Relaxed structures: Fm-3m PbS(100) on Pnma BaCu2Se2(100)

5 cells of PbS(100) on 2 of BaCu2Se2(100), with [011] along [010]; the film is strained by +2.3% and −0.7% in the plane and +0.0% along its normal. The learned potential PET-MAD placed the film on the substrate, for up to three pairs of terminations. DFT then relaxed up to 6 Å on each side of the interface, with the rest of the substrate held and the rest of the film rigid, and the same atoms of each slab alone.

The interface (20 Ba, 40 Cu, 40 Pb, 40 S and 40 Se atoms), relaxed in r2SCAN+rVV10:
180
Lattice="4.1754 0 0 0 21.5032 0 0 0 60.48" pbc="T T F"
Se 3.13 4.969 7.332
Se 3.13 15.721 7.332
Ba 1.041 7.089 8.166
Ba 1.041 17.84 8.166
Ba 3.131 2.05 8.443
Ba 3.131 12.801 8.443
Se 1.044 10.358 8.898
Se 1.044 21.11 8.898
Cu 3.12 4.954 9.762
Cu 3.12 15.706 9.762
Cu 3.131 9.573 9.963
Cu 3.131 20.325 9.963
Se 1.044 3.571 10.465
Se 1.044 14.322 10.465
Se 3.131 7.217 10.785
Se 3.131 17.969 10.785
Cu 1.043 1.117 11.05
Cu 1.043 11.869 11.05
Cu 1.039 5.888 11.359
Cu 1.039 16.64 11.359
Se 3.13 0.394 12.063
Se 3.13 11.146 12.063
Ba 1.044 8.845 12.874
Ba 1.044 19.597 12.874
Ba 3.131 3.469 13.038
Ba 3.131 14.221 13.038
Se 1.044 5.796 13.82
Se 1.044 16.548 13.82
Cu 3.131 0.466 14.594
Cu 3.131 11.217 14.594
Cu 3.131 6.573 14.81
Cu 3.131 17.325 14.81
Se 1.044 1.822 15.128
Se 1.044 12.573 15.128
Se 3.131 8.93 15.54
Se 3.131 19.681 15.54
Cu 1.044 4.179 15.857
Cu 1.044 14.93 15.857
Cu 1.044 10.286 16.073
Cu 1.044 21.037 16.073
Se 3.131 4.955 16.847
Se 3.131 15.707 16.847
Ba 1.044 7.282 17.63
Ba 1.044 18.034 17.63
Ba 3.131 1.906 17.793
Ba 3.131 12.658 17.793
Se 1.044 10.331 18.575
Se 1.044 21.083 18.575
Cu 3.131 4.91 19.35
Cu 3.131 15.662 19.35
Cu 3.131 9.554 19.565
Cu 3.131 20.306 19.565
Se 1.044 3.554 19.883
Se 1.044 14.306 19.883
Se 3.131 7.198 20.295
Se 3.131 17.949 20.295
Cu 1.044 1.197 20.612
Cu 1.044 11.949 20.612
Cu 1.044 5.842 20.828
Cu 1.044 16.593 20.828
Se 3.131 0.42 21.603
Se 3.131 11.172 21.603
Ba 1.044 8.845 22.385
Ba 1.044 19.597 22.385
Ba 3.131 3.469 22.548
Ba 3.131 14.221 22.548
Se 1.044 5.796 23.33
Se 1.044 16.548 23.33
Cu 3.131 0.466 24.105
Cu 3.131 11.217 24.105
Cu 3.131 6.573 24.321
Cu 3.131 17.325 24.321
Se 1.044 1.822 24.638
Se 1.044 12.573 24.638
Se 3.131 8.93 25.05
Se 3.131 19.681 25.05
Cu 1.044 20.995 25.301
Cu 1.044 4.151 25.355
Cu 1.043 14.921 25.373
Cu 1.044 10.261 25.595
Se 3.131 4.894 26.262
Se 3.13 15.697 26.329
Ba 1.041 7.213 27.064
Ba 3.13 12.584 27.203
Ba 1.043 18.02 27.221
Ba 3.133 1.864 27.39
Se 1.044 10.343 28.182
Cu 3.136 4.9 28.827
Cu 3.132 9.46 28.792
Se 1.046 21.171 28.82
Cu 3.123 15.406 28.869
Se 1.047 3.686 29.208
Se 1.04 14.023 29.187
Cu 3.134 20.125 29.304
Se 3.122 7.224 29.559
Se 3.131 17.698 29.677
Cu 1.031 5.993 30.221
Cu 1.042 1.533 30.327
Cu 1.04 11.887 30.261
Cu 1.032 16.232 30.275
S 1.039 10.828 32.204
Pb 3.122 13.319 32.227
Pb 3.121 4.378 32.302
Pb 3.123 8.715 32.318
Pb 3.122 0.022 32.407
S 1.038 2.132 32.479
S 1.041 6.428 32.504
S 1.038 15.353 32.455
Pb 3.122 17.52 32.611
S 1.037 19.503 32.569
S 3.124 13.039 35.111
S 3.124 4.386 35.234
S 3.125 8.737 35.238
Pb 1.034 10.924 35.215
S 3.124 0.107 35.283
Pb 1.035 2.28 35.348
Pb 1.034 6.571 35.316
Pb 1.034 15.226 35.36
Pb 1.035 19.519 35.38
S 3.124 17.312 35.481
Pb 3.123 0.132 38.322
S 1.036 2.282 38.322
Pb 3.123 4.433 38.322
S 1.036 6.583 38.322
Pb 3.123 8.733 38.322
S 1.036 10.884 38.322
Pb 3.123 13.034 38.322
S 1.036 15.184 38.322
Pb 3.123 17.335 38.322
S 1.036 19.485 38.322
S 3.123 0.132 41.293
Pb 1.036 2.282 41.293
S 3.123 4.433 41.293
Pb 1.036 6.583 41.293
S 3.123 8.733 41.293
Pb 1.036 10.884 41.293
S 3.123 13.034 41.293
Pb 1.036 15.184 41.293
S 3.123 17.335 41.293
Pb 1.036 19.485 41.293
Pb 3.123 0.132 44.264
S 1.036 2.282 44.264
Pb 3.123 4.433 44.264
S 1.036 6.583 44.264
Pb 3.123 8.733 44.264
S 1.036 10.884 44.264
Pb 3.123 13.034 44.264
S 1.036 15.184 44.264
Pb 3.123 17.335 44.264
S 1.036 19.485 44.264
S 3.123 0.132 47.235
Pb 1.036 2.282 47.235
S 3.123 4.433 47.235
Pb 1.036 6.583 47.235
S 3.123 8.733 47.235
Pb 1.036 10.884 47.235
S 3.123 13.034 47.235
Pb 1.036 15.184 47.235
S 3.123 17.335 47.235
Pb 1.036 19.485 47.235
Pb 3.127 0.132 50.345
Pb 3.127 4.432 50.345
Pb 3.127 8.733 50.345
Pb 3.127 13.034 50.345
Pb 3.127 17.334 50.345
S 1.041 2.279 50.381
S 1.041 6.58 50.381
S 1.041 10.881 50.381
S 1.041 15.181 50.381
S 1.041 19.482 50.381
S 3.125 0.131 53.111
Pb 1.038 2.282 53.146
S 3.125 4.431 53.111
Pb 1.038 6.583 53.146
S 3.125 8.732 53.111
Pb 1.038 10.883 53.146
S 3.125 13.033 53.111
Pb 1.038 15.184 53.146
S 3.125 17.333 53.111
Pb 1.038 19.485 53.146

The strained slab of Fm-3m PbS(100) alone (40 Pb and 40 S atoms), relaxed in r2SCAN+rVV10:
80
Lattice="4.1754 0 0 0 21.5032 0 0 0 34.56" pbc="T T F"
Pb 3.121 0.038 6.914
Pb 3.12 4.34 6.915
Pb 3.122 8.643 6.909
Pb 3.123 12.945 6.911
Pb 3.122 17.241 6.91
S 1.032 2.37 6.954
S 1.032 6.672 6.951
S 1.036 10.976 6.953
S 1.036 15.276 6.954
S 1.035 19.573 6.953
S 3.124 0.16 9.68
Pb 1.035 2.295 9.722
S 3.126 4.463 9.682
Pb 1.035 6.597 9.722
S 3.125 8.762 9.68
Pb 1.033 10.897 9.723
S 3.123 13.063 9.68
Pb 1.032 15.197 9.723
S 3.123 17.362 9.68
Pb 1.034 19.495 9.725
Pb 3.118 0.136 12.827
S 1.031 2.286 12.827
Pb 3.118 4.436 12.827
S 1.031 6.587 12.827
Pb 3.118 8.737 12.827
S 1.031 10.888 12.827
Pb 3.118 13.038 12.827
S 1.031 15.188 12.827
Pb 3.118 17.338 12.827
S 1.031 19.489 12.827
S 3.118 0.136 15.798
Pb 1.031 2.286 15.798
S 3.118 4.436 15.798
Pb 1.031 6.587 15.798
S 3.118 8.737 15.798
Pb 1.031 10.888 15.798
S 3.118 13.038 15.798
Pb 1.031 15.188 15.798
S 3.118 17.338 15.798
Pb 1.031 19.489 15.798
Pb 3.118 0.136 18.769
S 1.031 2.286 18.769
Pb 3.118 4.436 18.769
S 1.031 6.587 18.769
Pb 3.118 8.737 18.769
S 1.031 10.888 18.769
Pb 3.118 13.038 18.769
S 1.031 15.188 18.769
Pb 3.118 17.338 18.769
S 1.031 19.489 18.769
S 3.118 0.136 21.74
Pb 1.031 2.286 21.74
S 3.118 4.436 21.74
Pb 1.031 6.587 21.74
S 3.118 8.737 21.74
Pb 1.031 10.888 21.74
S 3.118 13.038 21.74
Pb 1.031 15.188 21.74
S 3.118 17.338 21.74
Pb 1.031 19.489 21.74
Pb 3.122 0.135 24.85
S 1.036 2.283 24.886
Pb 3.122 4.436 24.85
S 1.036 6.584 24.886
Pb 3.122 8.737 24.85
S 1.036 10.884 24.886
Pb 3.122 13.037 24.85
S 1.036 15.185 24.886
Pb 3.122 17.338 24.85
S 1.036 19.486 24.886
S 3.12 0.134 27.616
S 3.12 4.435 27.616
S 3.12 8.736 27.616
S 3.12 13.036 27.616
S 3.12 17.337 27.616
Pb 1.033 2.286 27.651
Pb 1.033 6.586 27.651
Pb 1.033 10.887 27.651
Pb 1.033 15.188 27.651
Pb 1.033 19.488 27.651

The interface (20 Ba, 40 Cu, 40 Pb, 40 S and 40 Se atoms), relaxed in r2SCAN+rVV10:
180
Lattice="4.1754 0 0 0 21.5032 0 0 0 60.48" pbc="T T F"
Ba 3.128 3.75 7.221
Ba 3.128 14.502 7.221
Se 1.042 5.989 7.516
Se 1.042 16.741 7.516
Cu 3.128 7.029 8.011
Cu 3.128 17.78 8.011
Cu 3.134 0.567 8.712
Cu 3.134 11.319 8.712
Se 1.043 1.842 8.766
Se 1.043 12.594 8.766
Se 3.13 9.015 9.271
Se 3.13 19.766 9.271
Cu 1.041 4.359 9.552
Cu 1.041 15.11 9.552
Cu 1.045 10.213 9.836
Cu 1.045 20.964 9.836
Se 3.13 4.92 10.623
Se 3.13 15.671 10.623
Ba 1.041 7.297 11.292
Ba 1.041 18.049 11.292
Ba 3.131 1.909 11.661
Ba 3.131 12.661 11.661
Se 1.044 10.331 12.325
Se 1.044 21.083 12.325
Cu 3.131 4.91 13.1
Cu 3.131 15.662 13.1
Cu 3.131 9.554 13.316
Cu 3.131 20.306 13.316
Se 1.044 3.554 13.633
Se 1.044 14.306 13.633
Se 3.131 7.198 14.045
Se 3.131 17.949 14.045
Cu 1.044 1.197 14.363
Cu 1.044 11.949 14.363
Cu 1.044 5.842 14.579
Cu 1.044 16.593 14.579
Se 3.131 0.42 15.353
Se 3.131 11.172 15.353
Ba 1.044 8.845 16.135
Ba 1.044 19.597 16.135
Ba 3.131 3.469 16.299
Ba 3.131 14.221 16.299
Se 1.044 5.796 17.081
Se 1.044 16.548 17.081
Cu 3.131 0.466 17.855
Cu 3.131 11.217 17.855
Cu 3.131 6.573 18.071
Cu 3.131 17.325 18.071
Se 1.044 1.822 18.389
Se 1.044 12.573 18.389
Se 3.131 8.93 18.8
Se 3.131 19.681 18.8
Cu 1.044 4.179 19.118
Cu 1.044 14.93 19.118
Cu 1.044 10.286 19.334
Cu 1.044 21.037 19.334
Se 3.131 4.955 20.109
Se 3.131 15.707 20.109
Ba 1.044 7.282 20.89
Ba 1.044 18.034 20.89
Ba 3.131 1.906 21.054
Ba 3.131 12.658 21.054
Se 1.044 10.331 21.836
Se 1.044 21.083 21.836
Cu 3.131 4.91 22.61
Cu 3.131 15.662 22.61
Cu 3.131 9.554 22.827
Cu 3.131 20.306 22.827
Se 1.044 3.554 23.144
Se 1.044 14.306 23.144
Se 3.131 7.198 23.556
Se 3.131 17.949 23.556
Cu 1.044 1.197 23.873
Cu 1.044 11.949 23.873
Cu 1.044 5.842 24.089
Cu 1.044 16.593 24.089
Se 3.132 11.174 24.795
Se 3.132 0.42 24.892
Ba 1.044 8.899 25.449
Ba 1.045 19.622 25.547
Ba 3.133 14.163 25.953
Ba 3.134 3.362 26.081
Se 1.047 5.798 26.512
Se 1.046 16.557 26.567
Cu 3.134 6.751 27.095
Cu 3.132 11.115 27.295
Cu 3.134 17.393 27.327
Cu 3.135 0.42 27.463
Se 1.045 12.282 27.801
Se 1.046 1.582 28.131
Se 3.136 8.816 28.389
Cu 1.048 10.033 28.469
Se 3.136 19.526 28.475
Cu 1.048 20.779 28.528
Cu 1.049 14.175 29.14
Se 3.137 15.144 29.514
Se 3.136 4.301 29.64
Ba 1.048 6.642 29.644
Ba 1.049 17.49 29.949
Cu 1.048 3.066 30.137
Pb 3.139 13.65 32.112
Pb 3.142 0.513 32.29
S 1.054 2.403 32.403
Pb 3.141 4.7 32.52
Pb 3.141 9.301 32.468
S 1.054 11.169 32.47
S 1.053 19.651 32.517
S 1.055 6.727 32.619
S 1.053 15.502 32.644
Pb 3.139 17.745 32.854
S 3.142 0.455 35.19
S 3.142 9.054 35.248
Pb 1.053 11.273 35.295
Pb 1.054 2.664 35.397
Pb 1.054 6.921 35.409
S 3.141 13.36 35.353
Pb 1.053 15.378 35.449
Pb 1.053 19.931 35.394
S 3.142 4.716 35.545
S 3.142 17.683 35.465
Pb 3.142 0.455 38.422
S 1.055 2.605 38.422
Pb 3.142 4.755 38.422
S 1.055 6.906 38.422
Pb 3.142 9.056 38.422
S 1.055 11.206 38.422
Pb 3.142 13.357 38.422
S 1.055 15.507 38.422
Pb 3.142 17.657 38.422
S 1.055 19.808 38.422
S 3.142 0.455 41.393
Pb 1.055 2.605 41.393
S 3.142 4.755 41.393
Pb 1.055 6.906 41.393
S 3.142 9.056 41.393
Pb 1.055 11.206 41.393
S 3.142 13.357 41.393
Pb 1.055 15.507 41.393
S 3.142 17.657 41.393
Pb 1.055 19.808 41.393
Pb 3.142 0.455 44.364
S 1.055 2.605 44.364
Pb 3.142 4.755 44.364
S 1.055 6.906 44.364
Pb 3.142 9.056 44.364
S 1.055 11.206 44.364
Pb 3.142 13.357 44.364
S 1.055 15.507 44.364
Pb 3.142 17.657 44.364
S 1.055 19.808 44.364
S 3.142 0.455 47.336
Pb 1.055 2.605 47.336
S 3.142 4.755 47.336
Pb 1.055 6.906 47.336
S 3.142 9.056 47.336
Pb 1.055 11.206 47.336
S 3.142 13.357 47.336
Pb 1.055 15.507 47.336
S 3.142 17.657 47.336
Pb 1.055 19.808 47.336
Pb 3.146 0.454 50.446
Pb 3.146 4.755 50.446
Pb 3.146 9.056 50.446
Pb 3.146 13.356 50.446
Pb 3.146 17.657 50.446
S 1.06 2.602 50.481
S 1.06 6.902 50.481
S 1.06 11.203 50.481
S 1.06 15.504 50.481
S 1.06 19.804 50.481
S 3.144 0.453 53.211
Pb 1.057 2.604 53.246
S 3.144 4.754 53.211
Pb 1.057 6.905 53.246
S 3.144 9.054 53.211
Pb 1.057 11.206 53.246
S 3.144 13.355 53.211
Pb 1.057 15.506 53.246
S 3.144 17.656 53.211
Pb 1.057 19.807 53.246

The interface (20 Ba, 40 Cu, 40 Pb, 40 S and 40 Se atoms), relaxed in r2SCAN+rVV10:
180
Lattice="4.1754 0 0 0 21.5032 0 0 0 60.48" pbc="T T F"
Cu 3.131 0.571 7.266
Cu 3.131 11.322 7.266
Se 1.043 1.733 7.36
Se 1.043 12.485 7.36
Cu 3.126 6.702 7.646
Cu 3.126 17.454 7.646
Se 3.131 8.948 7.828
Se 3.131 19.7 7.828
Cu 1.044 3.889 8.328
Cu 1.044 14.64 8.328
Cu 1.043 10.225 8.417
Cu 1.043 20.977 8.417
Se 3.131 4.876 8.998
Se 3.131 15.627 8.998
Ba 1.04 7.314 10.03
Ba 1.04 18.066 10.03
Ba 3.131 1.835 10.158
Ba 3.131 12.587 10.158
Se 1.044 10.33 10.938
Se 1.044 21.082 10.938
Cu 3.128 4.884 11.677
Cu 3.128 15.636 11.677
Cu 3.131 9.554 11.882
Cu 3.131 20.306 11.882
Se 1.044 3.554 12.2
Se 1.044 14.306 12.2
Se 3.131 7.198 12.612
Se 3.131 17.949 12.612
Cu 1.044 1.197 12.929
Cu 1.044 11.949 12.929
Cu 1.044 5.842 13.145
Cu 1.044 16.593 13.145
Se 3.131 0.42 13.92
Se 3.131 11.172 13.92
Ba 1.044 8.845 14.702
Ba 1.044 19.597 14.702
Ba 3.131 3.469 14.865
Ba 3.131 14.221 14.865
Se 1.044 5.796 15.647
Se 1.044 16.548 15.647
Cu 3.131 0.466 16.422
Cu 3.131 11.217 16.422
Cu 3.131 6.573 16.637
Cu 3.131 17.325 16.637
Se 1.044 1.822 16.955
Se 1.044 12.573 16.955
Se 3.131 8.93 17.367
Se 3.131 19.681 17.367
Cu 1.044 4.179 17.684
Cu 1.044 14.93 17.684
Cu 1.044 10.286 17.9
Cu 1.044 21.037 17.9
Se 3.131 4.955 18.675
Se 3.131 15.707 18.675
Ba 1.044 7.282 19.457
Ba 1.044 18.034 19.457
Ba 3.131 1.906 19.62
Ba 3.131 12.658 19.62
Se 1.044 10.331 20.402
Se 1.044 21.083 20.402
Cu 3.131 4.91 21.177
Cu 3.131 15.662 21.177
Cu 3.131 9.554 21.393
Cu 3.131 20.306 21.393
Se 1.044 3.554 21.71
Se 1.044 14.306 21.71
Se 3.131 7.198 22.122
Se 3.131 17.949 22.122
Cu 1.044 1.197 22.439
Cu 1.044 11.949 22.439
Cu 1.044 5.842 22.656
Cu 1.044 16.593 22.656
Se 3.131 0.42 23.43
Se 3.131 11.172 23.43
Ba 1.044 8.845 24.212
Ba 1.044 19.597 24.212
Ba 3.135 3.503 24.355
Ba 3.13 14.227 24.377
Se 1.049 5.804 25.168
Se 1.045 16.559 25.164
Cu 3.123 0.522 25.915
Cu 3.123 11.223 25.931
Cu 3.134 17.257 26.212
Cu 3.136 6.468 26.271
Se 1.044 1.938 26.454
Se 1.037 12.631 26.462
Se 3.13 8.895 26.836
Se 3.13 19.707 26.816
Cu 1.072 4.327 27.288
Cu 1.04 10.279 27.257
Cu 1.046 14.974 27.274
Cu 1.029 21.163 27.344
Se 3.138 15.774 28.3
Se 3.163 5.066 28.386
Ba 1.056 18.156 28.825
Ba 3.109 1.953 29.097
Ba 1.081 7.422 29.136
Ba 3.106 12.657 29.15
Se 1.016 10.473 29.675
Se 1.013 21.189 29.771
S 3.06 7.656 32.106
S 3.038 3.209 32.303
Pb 0.912 5.207 32.317
Pb 0.934 9.813 32.376
Pb 0.964 0.864 32.466
S 3.059 12.112 32.498
Pb 0.956 14.123 32.548
S 3.05 16.338 32.518
Pb 0.949 18.373 32.633
S 3.052 20.453 32.718
S 0.948 5.457 35.055
Pb 3.035 7.612 35.105
Pb 3.035 3.247 35.282
Pb 3.041 11.835 35.341
S 0.959 14.083 35.27
Pb 3.043 16.207 35.343
S 0.958 18.38 35.346
S 0.954 1.195 35.434
S 0.953 9.744 35.438
Pb 3.042 20.558 35.452
Pb 0.955 1.154 38.373
S 3.042 3.304 38.373
Pb 0.955 5.455 38.373
S 3.042 7.605 38.373
Pb 0.955 9.755 38.373
S 3.042 11.905 38.373
Pb 0.955 14.056 38.373
S 3.042 16.206 38.373
Pb 0.955 18.356 38.373
S 3.042 20.507 38.373
S 0.955 1.154 41.344
Pb 3.042 3.304 41.344
S 0.955 5.455 41.344
Pb 3.042 7.605 41.344
S 0.955 9.755 41.344
Pb 3.042 11.905 41.344
S 0.955 14.056 41.344
Pb 3.042 16.206 41.344
S 0.955 18.356 41.344
Pb 3.042 20.507 41.344
Pb 0.955 1.154 44.315
S 3.042 3.304 44.315
Pb 0.955 5.455 44.315
S 3.042 7.605 44.315
Pb 0.955 9.755 44.315
S 3.042 11.905 44.315
Pb 0.955 14.056 44.315
S 3.042 16.206 44.315
Pb 0.955 18.356 44.315
S 3.042 20.507 44.315
S 0.955 1.154 47.286
Pb 3.042 3.304 47.286
S 0.955 5.455 47.286
Pb 3.042 7.605 47.286
S 0.955 9.755 47.286
Pb 3.042 11.905 47.286
S 0.955 14.056 47.286
Pb 3.042 16.206 47.286
S 0.955 18.356 47.286
Pb 3.042 20.507 47.286
Pb 0.958 1.153 50.396
S 3.048 3.301 50.432
Pb 0.958 5.454 50.396
S 3.048 7.602 50.432
Pb 0.958 9.755 50.396
S 3.048 11.902 50.432
Pb 0.958 14.055 50.396
S 3.048 16.203 50.432
Pb 0.958 18.356 50.396
S 3.048 20.504 50.432
S 0.957 1.152 53.162
Pb 3.045 3.304 53.197
S 0.957 5.453 53.162
Pb 3.045 7.604 53.197
S 0.957 9.754 53.162
Pb 3.045 11.905 53.197
S 0.957 14.054 53.162
Pb 3.045 16.206 53.197
S 0.957 18.355 53.162
Pb 3.045 20.506 53.197
